Relaxed point defects in InNaS2 (R-3m)

Each is one defect in a periodic cell, named by the atoms that it adds and removes. Nearby atoms may have rearranged, and its site needn't be the most stable one. Unless it was free, the lattice is the bulk crystal's, which may come from another functional.

Cd in place of one In atom (CdIn11Na12S24, charge -1), relaxed in r2SCAN+rVV10:
48
Lattice="-7.6128 2.1976 -6.5862 -1.9032 -7.6917 -6.5862 -9.516 1.0988 6.5862" pbc="T T T"
Na -9.512 -3.318 -9.909
S -9.509 -5.494 -8.052
S -5.711 -5.493 -8.067
S -7.609 -2.203 -8.063
S -11.411 -2.201 -8.046
In -15.251 -4.402 -6.585
In -11.421 -4.396 -6.587
In -7.604 -4.396 -6.594
In -3.797 -4.42 -6.588
In -9.502 -1.077 -6.59
Cd -7.615 2.194 -6.586
S -7.634 -6.599 -5.134
S -3.879 -6.562 -5.09
S -17.07 -3.265 -5.097
S -13.328 -3.309 -5.13
S -9.524 -3.315 -5.136
S -5.719 -3.302 -5.136
S -7.62 -0.087 -5.09
S -11.439 -0.014 -5.115
Na -13.309 -5.512 -3.268
Na -9.536 -5.51 -3.273
Na -5.721 -5.49 -3.294
Na -15.215 -2.195 -3.29
Na -11.419 -2.191 -3.296
Na -7.617 -2.212 -3.289
Na -3.818 -2.209 -3.298
Na -13.313 1.089 -3.293
Na -9.498 1.109 -3.321
Na -5.727 1.108 -3.323
S -7.595 -4.391 -1.474
S -11.411 -4.318 -1.496
S -13.316 -1.099 -1.454
S -9.51 -1.083 -1.454
S -5.702 -1.092 -1.46
S -1.964 -1.135 -1.494
S -15.153 2.164 -1.496
S -11.398 2.196 -1.457
In -9.529 -3.321 0
In -5.713 -3.299 -0.001
In -15.236 0.019 -0.001
In -11.431 -0.007 0.007
In -7.612 -0.009 -0.001
In -3.779 0.001 -0.002
S -11.422 -2.2 1.476
S -7.623 -2.2 1.46
S -13.323 1.092 1.48
S -9.524 1.09 1.464
Na -9.519 -1.086 3.321

Cd in place of one In atom (CdIn11Na12S24, charge +1), loosely relaxed in r2SCAN+rVV10:
48
Lattice="-7.6128 2.1976 -6.5862 -1.9032 -7.6917 -6.5862 -9.516 1.0988 6.5862" pbc="T T T"
Cd -9.532 -5.311 -12.719
Na -9.544 -3.295 -9.881
S -9.514 -5.516 -8.066
S -7.605 -2.347 -8.067
S -11.342 -2.14 -8.061
S -5.678 -5.602 -8.015
In -11.377 -4.391 -6.601
In -7.638 -4.416 -6.567
In -9.39 -1.154 -6.558
In -5.821 -1.125 -6.555
In -15.062 -4.249 -6.379
S -11.316 0.059 -5.234
S -9.52 -3.323 -5.104
S -5.726 -3.311 -5.141
S -13.199 -3.213 -5.071
S -7.757 -6.572 -5.039
S -3.976 -6.52 -5
S -16.978 -3.192 -5.031
S -7.617 -0.087 -5
Na -3.829 -2.206 -3.368
Na -13.308 1.069 -3.352
Na -13.238 -5.508 -3.266
Na -7.603 -2.233 -3.257
Na -9.529 1.115 -3.28
Na -5.706 1.117 -3.3
Na -9.667 -5.495 -3.225
Na -5.761 -5.424 -3.244
Na -15.134 -2.192 -3.241
Na -11.376 -2.152 -3.248
S -1.054 -1.224 -1.615
S -16.043 2.041 -1.633
S -9.516 -1.073 -1.484
S -5.591 -1.061 -1.481
S -13.382 -0.983 -1.473
S -11.499 2.267 -1.451
S -7.633 -4.456 -1.445
S -11.447 -4.316 -1.416
In -5.637 -3.264 -0.075
In -13.351 -3.281 -0.023
In -9.545 -3.281 -0.048
In -11.455 0.029 -0.03
In -7.644 -0.003 -0.039
In -3.964 0.122 0.211
S -11.501 -2.184 1.417
S -7.537 -2.221 1.351
S -9.566 1.092 1.41
S -13.405 1.171 1.381
Na -9.5 -1.43 2.915

Cd in place of one In atom (CdIn11Na12S24, charge +3), loosely relaxed in r2SCAN+rVV10:
48
Lattice="-7.6128 2.1976 -6.5862 -1.9032 -7.6917 -6.5862 -9.516 1.0988 6.5862" pbc="T T T"
Cd -9.437 -5.529 -12.075
Na -9.471 -3.213 -9.821
S -9.477 -5.509 -8.129
S -11.342 -2.142 -8.078
S -7.525 -2.086 -8.071
S -5.674 -5.503 -8.037
In -11.349 -4.413 -6.657
In -7.603 -4.464 -6.621
In -3.836 -4.464 -6.532
In -5.703 -1.363 -6.455
In -9.456 -1.198 -6.548
In -14.999 -4.272 -6.438
S -9.461 -3.369 -5.181
S -11.286 0.026 -5.198
S -7.65 -6.634 -5.117
S -5.722 -3.42 -5.069
S -13.165 -3.216 -5.123
S -3.934 -6.553 -5.006
S -16.889 -3.196 -5.006
S -7.58 -0.251 -5.039
Na -13.449 -5.428 -3.531
Na -9.478 -5.452 -3.445
Na -3.828 -2.252 -3.411
Na -11.303 -2.135 -3.383
Na -13.147 1.02 -3.372
Na -5.74 -5.509 -3.22
Na -7.573 -2.313 -3.217
Na -15.097 -2.148 -3.239
Na -9.539 1.025 -3.212
Na -5.609 1.029 -3.223
S -11.514 -4.538 -1.669
S -1.842 -0.947 -1.703
S -9.487 -1.205 -1.472
S -13.277 -1.131 -1.451
S -5.604 -1.115 -1.49
S -11.446 2.218 -1.473
S -7.669 -4.493 -1.435
In -11.384 -0.019 -0.056
In -5.619 -3.256 -0.039
In -7.578 -0.012 -0.044
In -9.373 -3.264 0.11
In -3.83 0.048 0.065
S -13.436 1.14 1.285
S -11.417 -2.274 1.377
S -9.533 1.073 1.385
S -7.497 -2.166 1.466
Na -9.537 -1.181 3.096
S -9.52 1.084 5.106

Cd in place of one In atom (CdIn11Na12S24, atomic moments summing to 0.7 μB), relaxed in r2SCAN+rVV10:
48
Lattice="-7.6128 2.1976 -6.5862 -1.9032 -7.6917 -6.5862 -9.516 1.0988 6.5862" pbc="T T T"
Na -9.503 -3.311 -9.9
S -9.521 -5.496 -8.053
S -5.697 -5.482 -8.059
S -11.421 -2.214 -8.061
S -7.597 -2.198 -8.055
In -11.424 -4.394 -6.586
In -7.613 -4.4 -6.607
In -3.807 -4.404 -6.584
In -9.523 -1.087 -6.626
Cd -7.612 2.195 -6.587
In -15.237 -4.392 -6.548
S -7.614 -6.592 -5.139
S -3.866 -6.576 -5.109
S -17.076 -3.273 -5.085
S -13.314 -3.303 -5.116
S -9.512 -3.299 -5.137
S -5.722 -3.301 -5.125
S -7.623 -0.056 -5.11
S -11.426 -0.005 -5.135
Na -13.32 -5.515 -3.281
Na -9.514 -5.502 -3.285
Na -5.738 -5.499 -3.277
Na -15.215 -2.193 -3.295
Na -11.407 -2.176 -3.316
Na -7.628 -2.227 -3.272
Na -3.817 -2.211 -3.293
Na -13.294 1.097 -3.314
Na -9.519 1.099 -3.301
Na -5.713 1.116 -3.306
S -7.604 -4.398 -1.453
S -11.41 -4.345 -1.478
S -13.311 -1.101 -1.464
S -5.72 -1.098 -1.477
S -1.955 -1.129 -1.501
S -15.168 2.171 -1.481
S -9.521 -1.105 -1.449
S -11.419 2.193 -1.45
In -9.51 -3.318 0.038
In -5.709 -3.298 -0.002
In -15.226 0.003 -0.003
In -11.422 0.001 0.019
In -7.608 -0.008 -0.003
In -3.799 -0.012 -0.04
S -11.435 -2.202 1.466
S -7.613 -2.189 1.471
S -13.336 1.08 1.475
S -9.512 1.095 1.465
Na -9.53 -1.092 3.309

Cd in place of one In atom (CdIn11Na12S24, charge +2, atomic moments summing to 0.6 μB), loosely relaxed in r2SCAN+rVV10:
48
Lattice="-7.6128 2.1976 -6.5862 -1.9032 -7.6917 -6.5862 -9.516 1.0988 6.5862" pbc="T T T"
Cd -9.413 -5.542 -12.298
Na -9.48 -3.236 -9.842
S -9.463 -5.504 -8.121
S -5.62 -5.543 -8.055
S -11.377 -2.195 -8.063
S -7.506 -2.149 -8.059
In -7.581 -4.464 -6.632
In -3.777 -4.452 -6.57
In -11.348 -4.41 -6.643
In -9.462 -1.179 -6.571
In -14.999 -4.268 -6.409
In -5.697 -1.359 -6.437
S -9.45 -3.356 -5.178
S -11.33 0 -5.158
S -7.634 -6.635 -5.137
S -5.703 -3.443 -5.078
S -13.167 -3.237 -5.076
S -3.902 -6.566 -5.045
S -16.906 -3.21 -5.003
S -7.565 -0.236 -5.049
Na -13.387 -5.479 -3.452
Na -9.485 -5.455 -3.411
Na -3.857 -2.256 -3.391
Na -11.308 -2.114 -3.363
Na -13.175 1.03 -3.376
Na -9.513 1.066 -3.254
Na -5.725 -5.541 -3.243
Na -7.593 -2.317 -3.226
Na -15.096 -2.163 -3.233
Na -5.633 1.049 -3.241
S -11.303 -4.229 -1.563
S -1.97 -1.259 -1.619
S -9.481 -1.13 -1.474
S -5.648 -1.126 -1.487
S -11.462 2.213 -1.463
S -7.61 -4.488 -1.426
S -13.312 -1.066 -1.446
In -5.637 -3.27 -0.02
In -11.39 -0.011 -0.044
In -7.575 -0.019 -0.047
In -3.794 -0.008 0.024
In -9.426 -3.275 0.07
S -13.418 1.148 1.328
S -11.425 -2.218 1.425
S -9.516 1.089 1.372
S -7.543 -2.182 1.469
Na -9.536 -1.164 3.153
S -9.687 1.192 4.962
